Relaxed point defects in Li8TaNb7O24 (R3)

Each is one defect in a periodic cell, named by the atoms that it adds and removes. Nearby atoms may have rearranged, and its site needn't be the most stable one. Unless it was free, the lattice is the bulk crystal's, which may come from another functional.

Ta in place of one O atom (Li16Nb14O47Ta3, charge -1, atomic moments summing to 1.6 μB), loosely relaxed in r2SCAN:
80
Lattice="-5.2095 -9.0231 0 -10.419 0 0 0 -6.0154 -9.4816" pbc="T T T"
Ta -2.74 -10.612 -9.367
Li -12.915 -13.849 -9.163
Li -7.821 -13.542 -9.203
Li -5.415 -8.964 -9.111
Li -10.312 -8.933 -9.093
O -5.867 -13.465 -8.351
O -6.103 -10.688 -8.383
O -11.122 -13.475 -8.274
O -8.848 -11.934 -8.265
O -8.713 -6.267 -8.28
O -3.471 -6.199 -8.295
O -11.444 -10.763 -8.221
O -8.476 -8.953 -8.217
O -3.219 -9.009 -8.211
O -11.409 -7.449 -8.234
O -6.229 -7.41 -8.249
Ta -10.421 -5.985 -7.454
Nb -5.16 -6.026 -7.464
Nb -7.752 -10.6 -7.435
Nb -5.086 -11.983 -6.962
Nb -10.447 -12.011 -6.834
Nb -13.151 -10.637 -6.814
Nb -2.553 -7.624 -6.815
Nb -7.824 -7.538 -6.798
O -9.623 -4.601 -6.183
O -4.291 -7.331 -6.052
O -1.547 -6.103 -6.106
O -4.477 -4.584 -6.064
O -6.95 -11.763 -6.038
O -9.477 -10.602 -6.045
O -7.14 -9.102 -5.968
O -9.545 -7.304 -6.008
O -6.763 -6.153 -6.008
O -12.099 -12.041 -5.828
O -4.426 -10.5 -5.795
O -12.284 -8.991 -5.713
Li -2.501 -4.523 -5.515
Li -7.903 -4.581 -5.072
Li -10.391 -9.066 -5.016
Li -5.285 -8.953 -5.025
Li -7.788 -10.482 -4.488
Li -10.422 -6.166 -4.466
Li -5.23 -5.979 -4.475
Li -13.048 -10.543 -4.008
O -3.284 -5.994 -3.663
O -11.248 -4.595 -3.728
O -3.564 -3.086 -3.579
O -8.872 -8.924 -3.475
O -6.084 -7.724 -3.494
O -8.507 -5.958 -3.537
O -8.706 -3.268 -3.461
O -11.148 -10.504 -3.386
O -5.983 -10.449 -3.378
O -14.058 -8.919 -3.416
O -11.305 -7.706 -3.411
O -6.162 -4.446 -3.412
Nb -13.061 -7.469 -2.67
Nb -7.796 -7.523 -2.715
Nb -2.46 -4.351 -2.618
Nb -10.589 -3.052 -2.601
Ta -5.253 -3.05 -2.552
Nb -7.925 -4.476 -2.105
Nb -5.192 -9.062 -1.991
Nb -10.435 -9.03 -2.01
O -7.201 -6.114 -1.295
O -12.433 -5.986 -1.25
O -12.15 -8.832 -1.209
O -6.935 -8.823 -1.235
O -9.396 -7.646 -1.234
O -4.197 -7.594 -1.237
O -9.594 -4.371 -1.209
O -4.279 -4.318 -1.198
O -6.813 -3.126 -1.238
O -9.702 -1.586 -1.185
O -4.504 -1.607 -1.205
O -1.631 -3.219 -1.077
Li -5.458 -6.101 -0.462
Li -10.279 -6.087 -0.314
Li -7.868 -1.55 -0.265
Li -2.624 -1.334 -0.291

Ta in place of one O atom (Li16Nb14O47Ta3, charge -3), loosely relaxed in r2SCAN:
80
Lattice="-5.2095 -9.0231 0 -10.419 0 0 0 -6.0154 -9.4816" pbc="T T T"
Ta -2.669 -10.52 -9.457
Li -7.785 -13.546 -9.216
Li -12.955 -13.804 -9.149
Li -5.415 -8.954 -9.142
Li -10.306 -8.94 -9.068
O -6.069 -10.696 -8.354
O -5.9 -13.474 -8.331
O -11.132 -13.445 -8.271
O -8.877 -11.877 -8.294
O -3.292 -8.974 -8.312
O -6.215 -7.378 -8.261
O -8.74 -6.259 -8.254
O -3.45 -6.159 -8.311
O -11.468 -10.658 -8.236
O -8.463 -8.931 -8.227
O -11.403 -7.473 -8.209
Nb -5.12 -6.004 -7.479
Nb -7.752 -10.588 -7.424
Ta -10.472 -5.972 -7.413
Nb -5.043 -11.953 -6.962
Nb -10.482 -11.984 -6.842
Nb -13.282 -10.509 -6.843
Nb -2.555 -7.728 -6.817
Nb -7.821 -7.5 -6.806
O -9.574 -4.565 -6.187
O -6.971 -11.757 -6.069
O -9.468 -10.583 -6.056
O -4.305 -7.342 -6.101
O -1.518 -6.13 -6.068
O -4.473 -4.536 -6.094
O -7.125 -9.078 -5.993
O -9.52 -7.296 -5.974
O -6.761 -6.114 -6.015
O -12.12 -11.935 -5.886
O -4.438 -10.519 -5.66
O -12.196 -8.989 -5.616
Li -2.474 -4.511 -5.467
Li -7.842 -4.549 -5.086
Li -10.347 -9.069 -5.014
Li -5.213 -8.897 -4.987
Li -7.762 -10.553 -4.454
Li -10.441 -6.159 -4.471
Li -5.293 -6.004 -4.453
Li -13.045 -10.416 -4.039
O -11.308 -4.482 -3.898
O -3.514 -6.033 -3.73
O -3.557 -3.167 -3.564
O -8.873 -8.955 -3.472
O -6.117 -7.725 -3.532
O -8.529 -5.983 -3.503
O -11.136 -10.545 -3.39
O -14.125 -8.894 -3.435
O -11.292 -7.699 -3.358
O -6.206 -4.446 -3.439
O -8.717 -3.258 -3.416
O -6.06 -10.498 -3.333
Nb -7.797 -7.571 -2.699
Nb -13.035 -7.339 -2.615
Nb -2.401 -4.616 -2.62
Nb -10.596 -3.099 -2.591
Ta -5.183 -3.085 -2.598
Nb -7.905 -4.493 -2.095
Nb -10.479 -9.069 -2.002
Nb -5.114 -9.086 -2.037
O -6.897 -8.806 -1.256
O -7.195 -6.13 -1.277
O -12.167 -8.923 -1.189
O -9.409 -7.704 -1.21
O -4.195 -7.588 -1.216
O -9.618 -4.419 -1.224
O -4.268 -4.441 -1.206
O -6.779 -3.185 -1.219
O -4.507 -1.66 -1.216
O -9.679 -1.611 -1.184
O -12.375 -6.052 -1.095
O -1.673 -3.118 -1.109
Li -5.419 -6.125 -0.458
Li -2.592 -1.341 -0.351
Li -10.258 -6.133 -0.302
Li -7.858 -1.551 -0.267

Ta in place of one O atom (Li16Nb14O47Ta3, charge -2, atomic moments summing to 0.7 μB), loosely relaxed in r2SCAN:
80
Lattice="-5.2095 -9.0231 0 -10.419 0 0 0 -6.0154 -9.4816" pbc="T T T"
Li -12.92 -13.849 -9.193
Li -7.773 -13.546 -9.224
Li -5.396 -8.986 -9.131
Li -10.261 -8.896 -9.085
O -11.117 -13.472 -8.286
O -5.873 -13.47 -8.328
O -8.868 -11.893 -8.277
O -11.459 -10.714 -8.259
O -6.077 -10.723 -8.332
O -6.217 -7.407 -8.259
O -8.718 -6.253 -8.259
O -3.445 -6.183 -8.309
O -3.249 -9.009 -8.241
O -8.456 -8.933 -8.223
O -11.392 -7.471 -8.208
Nb -5.132 -6.03 -7.494
Nb -7.755 -10.576 -7.412
Ta -10.437 -5.984 -7.435
Nb -10.441 -12.02 -6.852
Nb -5.095 -11.991 -6.915
Nb -13.273 -10.626 -6.826
Nb -2.542 -7.672 -6.802
Nb -7.816 -7.509 -6.795
O -9.601 -4.594 -6.158
O -9.485 -10.588 -6.059
O -4.301 -7.355 -6.101
O -1.542 -6.122 -6.094
O -4.465 -4.565 -6.093
O -6.981 -11.748 -6.035
O -7.13 -9.084 -5.981
O -9.533 -7.301 -5.989
O -6.754 -6.124 -6.021
O -12.118 -11.996 -5.917
O -4.449 -10.506 -5.693
O -12.293 -9.006 -5.658
Li -2.502 -4.526 -5.437
Li -7.856 -4.573 -5.051
Li -10.385 -9.077 -5.005
Li -5.22 -8.896 -4.98
Li -10.415 -6.144 -4.459
Li -5.285 -5.992 -4.45
Li -7.771 -10.529 -4.429
Li -13.083 -10.437 -3.985
O -11.3 -4.48 -3.889
O -3.468 -6.018 -3.762
O -3.571 -3.153 -3.571
O -8.876 -8.945 -3.478
O -6.119 -7.713 -3.533
O -8.531 -5.97 -3.503
O -11.145 -10.539 -3.401
O -14.128 -8.877 -3.437
O -11.309 -7.703 -3.384
O -6.209 -4.442 -3.427
O -8.716 -3.251 -3.418
O -6.043 -10.484 -3.336
Nb -7.799 -7.562 -2.703
Nb -13.05 -7.336 -2.632
Nb -2.407 -4.566 -2.628
Nb -10.594 -3.093 -2.583
Ta -5.194 -3.072 -2.589
Nb -7.906 -4.487 -2.09
Nb -10.48 -9.059 -2.012
Nb -5.125 -9.078 -2.033
O -6.899 -8.789 -1.252
O -7.21 -6.121 -1.269
O -12.172 -8.916 -1.202
O -9.417 -7.695 -1.217
O -4.198 -7.575 -1.227
O -9.626 -4.384 -1.208
O -4.245 -4.416 -1.191
O -6.778 -3.184 -1.209
O -9.674 -1.594 -1.178
O -4.521 -1.645 -1.215
O -12.405 -6.052 -1.117
O -1.72 -3.02 -1.107
Li -5.416 -6.09 -0.474
Li -2.6 -1.31 -0.37
Li -10.23 -6.132 -0.314
Li -7.837 -1.558 -0.283
Ta -2.586 -4.463 -0.015

Ta in place of one O atom (Li16Nb14O47Ta3, charge -4, atomic moments summing to 0.9 μB), loosely relaxed in r2SCAN:
80
Lattice="-5.2095 -9.0231 0 -10.419 0 0 0 -6.0154 -9.4816" pbc="T T T"
Ta -2.733 -10.557 -9.373
Li -7.785 -13.554 -9.226
Li -12.952 -13.789 -9.147
Li -10.319 -8.947 -9.067
Li -5.417 -8.929 -9.14
O -5.902 -13.47 -8.354
O -6.068 -10.661 -8.379
O -11.13 -13.445 -8.274
O -8.844 -11.91 -8.286
O -3.288 -8.974 -8.255
O -6.223 -7.378 -8.257
O -8.74 -6.267 -8.27
O -3.456 -6.168 -8.317
O -11.437 -10.675 -8.217
O -8.467 -8.95 -8.215
O -11.401 -7.471 -8.204
Nb -5.122 -5.996 -7.471
Nb -7.727 -10.625 -7.418
Ta -10.461 -5.948 -7.423
Nb -4.994 -11.921 -7.001
Nb -10.494 -11.97 -6.843
Nb -13.187 -10.572 -6.831
Nb -2.547 -7.707 -6.816
Nb -7.825 -7.525 -6.814
O -9.585 -4.584 -6.205
O -6.972 -11.775 -6.056
O -9.477 -10.585 -6.053
O -4.302 -7.342 -6.101
O -1.526 -6.118 -6.086
O -4.475 -4.551 -6.104
O -7.13 -9.089 -5.98
O -9.524 -7.303 -5.982
O -6.766 -6.132 -6.017
O -12.098 -12.024 -5.81
O -4.45 -10.475 -5.734
O -12.189 -8.979 -5.64
Li -2.494 -4.536 -5.439
Li -7.877 -4.57 -5.084
Li -10.342 -9.064 -5.017
Li -5.214 -8.891 -5.007
Li -7.759 -10.555 -4.455
Li -10.434 -6.177 -4.481
Li -5.281 -5.985 -4.469
Li -13.06 -10.433 -4.04
O -11.277 -4.558 -3.866
O -3.483 -6.004 -3.795
O -3.546 -3.14 -3.559
O -8.879 -8.943 -3.478
O -6.122 -7.717 -3.545
O -8.527 -5.979 -3.515
O -11.138 -10.537 -3.386
O -14.121 -8.891 -3.438
O -11.309 -7.692 -3.359
O -6.181 -4.451 -3.415
O -8.717 -3.263 -3.431
O -6.06 -10.493 -3.344
Nb -7.796 -7.563 -2.701
Nb -13.054 -7.289 -2.609
Nb -2.38 -4.602 -2.606
Nb -10.636 -3.111 -2.572
Ta -5.165 -3.079 -2.587
Nb -5.113 -9.094 -2.06
Nb -7.912 -4.466 -2.11
Nb -10.502 -9.055 -2.006
O -6.9 -8.802 -1.264
O -7.206 -6.121 -1.287
O -12.176 -8.911 -1.178
O -9.42 -7.695 -1.216
O -4.211 -7.562 -1.247
O -9.614 -4.409 -1.213
O -4.272 -4.417 -1.203
O -6.795 -3.16 -1.224
O -9.694 -1.605 -1.178
O -4.516 -1.644 -1.208
O -12.342 -6.033 -1.071
O -1.696 -3.144 -1.059
Li -5.437 -6.11 -0.467
Li -2.576 -1.372 -0.357
Li -10.268 -6.121 -0.305
Li -7.867 -1.552 -0.259

Ta in place of one Li atom (Li15Nb14O48Ta3, charge +3, atomic moments summing to 0.9 μB), loosely relaxed in r2SCAN:
80
Lattice="-5.2095 -9.0231 0 -10.419 0 0 0 -6.0154 -9.4816" pbc="T T T"
Li -13.21 -13.655 -9.134
Li -7.613 -13.63 -9.134
Li -5.203 -9.022 -9.103
Li -10.441 -8.797 -9.131
O -11.054 -13.409 -8.319
O -14.049 -11.941 -8.263
O -8.906 -11.887 -8.326
O -11.296 -10.785 -8.31
O -8.529 -8.925 -8.268
O -3.471 -6.196 -8.272
O -5.871 -13.457 -8.232
O -6.105 -10.718 -8.237
O -3.282 -8.952 -8.244
O -11.455 -7.371 -8.232
O -6.23 -7.394 -8.244
O -8.725 -6.229 -8.232
Nb -5.153 -6.059 -7.453
Nb -13.089 -10.556 -7.437
Nb -7.81 -10.452 -7.442
Ta -10.421 -6.011 -7.378
Nb -5.259 -12.043 -6.789
Nb -7.811 -7.469 -6.79
Nb -2.569 -7.547 -6.791
Nb -10.421 -12.022 -6.657
O -12.159 -11.85 -5.971
O -6.975 -11.847 -6.017
O -9.4 -10.606 -5.975
O -4.187 -10.639 -6.032
O -12.305 -9.13 -6.01
O -7.121 -9.098 -6.037
O -9.536 -7.308 -5.992
O -4.321 -7.318 -6.034
O -6.778 -6.082 -6.022
O -1.567 -6.131 -5.996
O -9.743 -4.599 -5.992
O -4.492 -4.596 -5.99
Li -10.436 -8.965 -5.103
Li -5.21 -9.019 -5.088
Li -7.855 -4.546 -5.105
Li -2.554 -4.529 -5.109
Li -13.011 -10.545 -4.415
Li -7.843 -10.525 -4.416
Li -10.419 -6.01 -4.39
Li -5.2 -5.988 -4.419
O -11.124 -10.468 -3.467
O -5.919 -10.429 -3.52
O -14.066 -8.937 -3.522
O -11.311 -7.717 -3.515
O -6.073 -7.707 -3.526
O -8.485 -5.929 -3.52
O -11.464 -4.382 -3.518
O -6.212 -4.397 -3.453
O -8.845 -8.898 -3.427
O -3.276 -5.936 -3.425
O -8.708 -3.208 -3.419
O -3.495 -3.178 -3.445
Nb -13.033 -7.581 -2.738
Nb -7.763 -7.501 -2.74
Nb -10.46 -2.971 -2.734
Ta -5.206 -2.991 -2.599
Nb -10.456 -9.076 -2.098
Nb -7.73 -4.511 -2.101
Nb -2.639 -4.46 -2.099
Nb -5.209 -9.019 -2.025
O -12.149 -8.788 -1.257
O -6.943 -8.799 -1.262
O -4.158 -7.632 -1.257
O -9.751 -1.608 -1.255
O -9.554 -7.468 -1.222
O -7.153 -6.119 -1.249
O -12.132 -6.041 -1.199
O -9.588 -4.535 -1.235
O -4.332 -4.328 -1.245
O -6.777 -3.099 -1.236
O -1.538 -3.148 -1.25
O -4.505 -1.607 -1.239
Ta -10.409 -6.009 -0.257
Li -5.202 -6.025 -0.299
Li -7.826 -1.507 -0.306
Li -2.601 -1.498 -0.304

Nb in place of one O atom (Li16Nb15O47Ta2, charge -3), loosely relaxed in r2SCAN:
80
Lattice="-5.2095 -9.0231 0 -10.419 0 0 0 -6.0154 -9.4816" pbc="T T T"
Li -7.828 -13.606 -9.093
Li -10.423 -9.05 -8.98
Li -5.234 -9.052 -8.915
O -11.279 -13.493 -8.583
O -5.854 -13.454 -8.32
O -8.824 -12.034 -8.348
O -6.153 -10.666 -8.25
O -3.344 -8.889 -8.253
O -11.401 -7.383 -8.292
O -11.284 -10.602 -8.222
O -8.495 -8.976 -8.175
O -6.304 -7.386 -8.178
O -3.525 -6.153 -8.242
O -8.675 -6.027 -8.231
Ta -10.488 -5.99 -7.399
Nb -7.944 -10.768 -7.251
Nb -13.098 -10.596 -7.262
Nb -5.249 -5.88 -7.295
Nb -12.911 -13.378 -7.137
Nb -10.595 -12.106 -7.033
Nb -5.024 -11.86 -7.036
Nb -2.695 -7.588 -6.872
Nb -7.789 -7.687 -6.836
O -9.533 -7.295 -6.052
O -1.571 -6.072 -6.082
O -9.597 -4.571 -6.051
O -6.964 -11.826 -5.975
O -9.442 -10.56 -5.995
O -4.356 -7.347 -5.961
O -4.427 -4.575 -5.989
O -7.083 -9.092 -5.852
O -12.302 -8.999 -5.911
O -6.908 -6.057 -5.925
O -4.227 -10.539 -5.826
O -12.226 -11.908 -5.742
Li -2.596 -4.495 -5.259
Li -10.442 -9.079 -5.203
Li -5.185 -9.026 -5.091
Li -7.789 -4.468 -4.601
Li -10.368 -6.009 -4.495
Li -13.049 -10.557 -4.439
Li -7.818 -10.543 -4.435
Li -5.198 -5.924 -4.433
O -11.263 -7.693 -3.569
O -3.314 -5.892 -3.583
O -11.098 -10.47 -3.491
O -14.079 -8.947 -3.524
O -8.823 -8.897 -3.502
O -6.076 -7.654 -3.471
O -11.407 -4.398 -3.492
O -3.499 -3.18 -3.45
O -5.943 -10.427 -3.419
O -8.534 -5.875 -3.395
O -6.239 -4.424 -3.376
O -8.663 -3.193 -3.369
Nb -13.028 -7.502 -2.893
Nb -7.803 -7.505 -2.706
Nb -10.431 -2.994 -2.678
Ta -5.212 -2.997 -2.652
Nb -10.422 -9.014 -2.088
Nb -2.609 -4.505 -2.062
Nb -5.191 -9.009 -2.021
Nb -7.827 -4.491 -1.877
O -12.193 -8.874 -1.409
O -12.297 -6.139 -1.4
O -6.938 -8.795 -1.263
O -9.414 -7.618 -1.298
O -4.148 -7.552 -1.345
O -4.333 -4.352 -1.272
O -1.589 -3.115 -1.266
O -4.509 -1.578 -1.284
O -7.107 -6.108 -1.214
O -9.573 -4.308 -1.179
O -6.764 -3.061 -1.212
O -9.688 -1.552 -1.232
Li -5.298 -6.088 -0.409
Li -10.463 -6.02 -0.348
Li -12.945 -7.615 -0.198
Li -7.746 -1.503 -0.249
Li -2.666 -1.507 -0.237

Nb in place of one O atom (Li16Nb15O47Ta2, charge -2, atomic moments summing to 1 μB), loosely relaxed in r2SCAN:
80
Lattice="-5.2095 -9.0231 0 -10.419 0 0 0 -6.0154 -9.4816" pbc="T T T"
Li -7.818 -13.599 -9.125
Li -10.403 -8.992 -9.053
Li -5.273 -8.984 -8.925
O -11.335 -13.446 -8.6
O -8.821 -12.021 -8.362
O -5.787 -13.403 -8.271
O -11.411 -7.354 -8.309
O -6.149 -10.664 -8.179
O -11.274 -10.554 -8.237
O -8.507 -8.969 -8.185
O -3.337 -8.886 -8.243
O -6.324 -7.375 -8.189
O -3.53 -6.142 -8.233
O -8.684 -5.994 -8.25
Ta -10.475 -6.016 -7.392
Nb -7.994 -10.701 -7.3
Nb -12.955 -10.529 -7.305
Nb -5.256 -5.799 -7.275
Nb -12.952 -13.32 -7.168
Nb -10.558 -12.162 -7.023
Nb -5.158 -11.88 -6.879
Nb -2.742 -7.522 -6.87
Nb -7.74 -7.643 -6.843
O -9.528 -7.288 -6.084
O -1.584 -6.069 -6.086
O -6.975 -11.84 -5.957
O -9.41 -10.572 -5.989
O -9.638 -4.562 -5.999
O -4.238 -10.52 -5.943
O -7.082 -9.074 -5.873
O -12.338 -8.997 -5.928
O -4.368 -7.328 -5.938
O -6.946 -6.001 -5.938
O -4.443 -4.57 -5.886
O -12.222 -11.881 -5.767
Li -10.44 -9.079 -5.193
Li -2.608 -4.487 -5.156
Li -5.195 -9.002 -5.08
Li -7.798 -4.484 -4.617
Li -10.35 -5.993 -4.483
Li -13.009 -10.553 -4.437
Li -7.85 -10.557 -4.442
Li -5.184 -5.936 -4.414
O -11.253 -7.716 -3.578
O -3.299 -5.91 -3.574
O -11.078 -10.49 -3.493
O -14.08 -8.958 -3.545
O -8.818 -8.916 -3.497
O -6.085 -7.676 -3.488
O -11.415 -4.41 -3.499
O -5.912 -10.446 -3.446
O -8.53 -5.889 -3.4
O -6.247 -4.432 -3.369
O -8.662 -3.193 -3.376
O -3.492 -3.202 -3.437
Nb -13.011 -7.527 -2.904
Nb -7.802 -7.515 -2.71
Nb -10.427 -3.02 -2.68
Ta -5.204 -3.017 -2.645
Nb -10.411 -9.04 -2.082
Nb -2.608 -4.532 -2.05
Nb -5.192 -9.029 -2.034
Nb -7.813 -4.509 -1.885
O -12.192 -8.908 -1.432
O -4.148 -7.584 -1.362
O -12.304 -6.171 -1.394
O -6.926 -8.812 -1.267
O -9.408 -7.636 -1.292
O -4.326 -4.38 -1.256
O -1.587 -3.132 -1.268
O -4.51 -1.601 -1.269
O -7.106 -6.125 -1.205
O -9.565 -4.326 -1.191
O -6.752 -3.092 -1.191
O -9.703 -1.569 -1.225
Li -10.429 -6.087 -0.397
Li -5.286 -6.061 -0.345
Li -7.744 -1.517 -0.268
Li -2.653 -1.532 -0.257
Li -12.966 -7.707 -0.213

Nb in place of one Li atom (Li15Nb15O48Ta2, charge +3, atomic moments summing to 0.9 μB), loosely relaxed in r2SCAN:
80
Lattice="-5.2095 -9.0231 0 -10.419 0 0 0 -6.0154 -9.4816" pbc="T T T"
Li -13.203 -13.638 -9.15
Li -7.63 -13.619 -9.136
Li -5.208 -9.017 -9.105
Li -10.435 -8.806 -9.127
O -11.053 -13.393 -8.29
O -14.057 -11.928 -8.258
O -11.295 -10.773 -8.252
O -8.513 -8.922 -8.266
O -6.229 -7.372 -8.258
O -3.477 -6.197 -8.272
O -5.876 -13.454 -8.23
O -8.899 -11.889 -8.246
O -6.114 -10.722 -8.24
O -3.284 -8.953 -8.247
O -11.457 -7.369 -8.233
O -8.727 -6.219 -8.237
Nb -13.094 -10.545 -7.427
Nb -7.802 -10.452 -7.425
Ta -10.421 -6.008 -7.386
Nb -5.158 -6.046 -7.442
Nb -5.254 -12.044 -6.786
Nb -7.812 -7.467 -6.796
Nb -2.57 -7.535 -6.792
Nb -10.415 -12.011 -6.632
O -12.163 -11.846 -5.967
O -6.96 -11.84 -5.998
O -4.186 -10.639 -6.019
O -12.315 -9.116 -6.002
O -7.122 -9.087 -6.028
O -9.537 -7.307 -6
O -4.324 -7.314 -6.036
O -6.78 -6.085 -6.02
O -1.567 -6.125 -5.996
O -9.743 -4.601 -5.994
O -4.495 -4.598 -5.976
O -9.384 -10.604 -5.946
Li -10.43 -8.97 -5.102
Li -5.211 -9.016 -5.076
Li -7.855 -4.541 -5.121
Li -2.556 -4.528 -5.099
Li -13.012 -10.537 -4.406
Li -7.842 -10.528 -4.406
Li -10.413 -6.015 -4.395
Li -5.2 -5.996 -4.417
O -11.114 -10.467 -3.469
O -5.935 -10.438 -3.517
O -14.081 -8.94 -3.506
O -8.841 -8.92 -3.456
O -11.316 -7.735 -3.531
O -6.072 -7.715 -3.522
O -8.463 -5.925 -3.533
O -3.287 -5.933 -3.451
O -11.457 -4.399 -3.501
O -6.193 -4.403 -3.458
O -8.712 -3.212 -3.433
O -3.488 -3.186 -3.449
Nb -13.034 -7.568 -2.747
Nb -7.771 -7.525 -2.746
Nb -10.462 -2.965 -2.734
Ta -5.19 -2.991 -2.615
Nb -10.454 -9.062 -2.097
Nb -7.72 -4.522 -2.129
Nb -2.626 -4.487 -2.087
Nb -5.207 -9.015 -2.023
O -12.155 -8.823 -1.28
O -6.951 -8.803 -1.268
O -4.171 -7.626 -1.256
O -9.521 -7.5 -1.301
O -7.151 -6.116 -1.258
O -6.774 -3.128 -1.253
O -9.755 -1.612 -1.256
O -4.511 -1.593 -1.252
O -12.227 -6.104 -1.226
O -9.554 -4.493 -1.229
O -4.317 -4.311 -1.241
O -1.539 -3.167 -1.24
Nb -10.408 -5.979 -0.263
Li -5.203 -6.023 -0.305
Li -7.832 -1.514 -0.316
Li -2.604 -1.496 -0.313
